Relaxed surfaces of FeSiCoAl (F-43m)

Miller indices refer to the conventional cell with roughly a = 5.6 Å. A slab's termination, or an adsorbate's site, needn't be the most stable one. Unless it was free, the lattice is the bulk crystal's, which may come from another functional.

A (110) slab with H2O added as an adsorbate (Al12Co12Fe12H2OSi12), relaxed in RPBE with the first 24 atoms held:
51
Lattice="3.9838 5.6389 0 -3.9838 5.6389 0 0 0 24.0995" pbc="T T F"
Al 0 1.378 5.579
Al 0 7.017 5.579
Fe -1.992 2.858 5.832
Fe 1.992 2.858 5.832
Si 0 4.241 5.829
Si 0 9.88 5.829
Co -1.992 5.598 5.878
Co 1.992 5.598 5.878
Fe 0 0.023 7.84
Co 0 2.803 7.834
Al -1.992 4.234 7.825
Al 1.992 4.234 7.825
Fe 0 5.662 7.84
Si -1.992 7.044 7.753
Si 1.992 7.044 7.753
Co 0 8.441 7.834
Al 0 1.416 9.809
Fe -1.992 2.818 9.814
Fe 1.992 2.818 9.814
Si 0 4.231 9.786
Co -1.992 5.648 9.813
Co 1.992 5.648 9.813
Al 0 7.055 9.809
Si 0 9.87 9.786
Co -0.001 2.829 11.785
Al -1.992 4.236 11.791
Al 1.991 4.235 11.794
Fe -3.983 5.638 11.784
Fe -0.002 5.638 11.784
Si 1.991 7.046 11.817
Si -1.992 7.057 11.821
Co 0 8.468 11.785
Al 0 1.414 13.767
Fe -1.993 2.841 13.755
Fe 1.991 2.851 13.773
Si 0 4.222 13.843
Co -1.993 5.622 13.767
Co 1.991 5.62 13.769
Al -0.001 7.052 13.767
Si -0.002 9.86 13.843
Co 0 2.775 15.709
Fe 0.014 5.669 15.749
Co -0.003 8.414 15.709
Fe -0.016 0.03 15.75
Si -1.993 7.054 15.765
Si 1.99 7.058 15.77
Al -1.993 4.199 16.005
Al 1.991 4.184 16.231
O 1.971 3.927 18.423
H 1.17 3.382 18.557
H -1.261 8.959 18.578

A (110) slab with H2O added as an adsorbate (Al12Co12Fe12H2OSi12, net moment 2.8 μB), relaxed in RPBE with the first 24 atoms held:
51
Lattice="3.9838 5.6389 0 -3.9838 5.6389 0 0 0 24.0995" pbc="T T F"
Al 0 1.378 5.579
Al 0 7.017 5.579
Fe -1.992 2.858 5.832
Fe 1.992 2.858 5.832
Si 0 4.241 5.829
Si 0 9.88 5.829
Co -1.992 5.598 5.878
Co 1.992 5.598 5.878
Fe 0 0.023 7.84
Co 0 2.803 7.834
Al -1.992 4.234 7.825
Al 1.992 4.234 7.825
Fe 0 5.662 7.84
Si -1.992 7.044 7.753
Si 1.992 7.044 7.753
Co 0 8.441 7.834
Al 0 1.416 9.809
Fe -1.992 2.818 9.814
Fe 1.992 2.818 9.814
Si 0 4.231 9.786
Co -1.992 5.648 9.813
Co 1.992 5.648 9.813
Al 0 7.055 9.809
Si 0 9.87 9.786
Fe 0 0 11.795
Co 0 2.828 11.787
Al -1.992 4.237 11.79
Al 1.992 4.236 11.79
Fe 0 5.638 11.787
Si -1.993 7.054 11.813
Si 1.993 7.053 11.812
Co 0 8.468 11.782
Al 0 1.403 13.788
Fe -1.99 2.841 13.752
Fe 1.99 2.842 13.753
Si 0 4.221 13.838
Co -1.999 5.622 13.774
Co 1.998 5.622 13.775
Al 0 7.059 13.764
Si 0 9.869 13.846
Co 0 2.775 15.701
Co -0.002 8.443 15.694
Fe -0.001 5.692 15.761
Si -1.971 7.086 15.767
Si 1.969 7.085 15.767
Fe -0.003 0.047 15.882
Al -1.968 4.191 15.988
Al 1.966 4.193 16.01
H 0.019 1.199 18.346
O -0.089 0.231 18.399
H -3.204 5.547 18.693
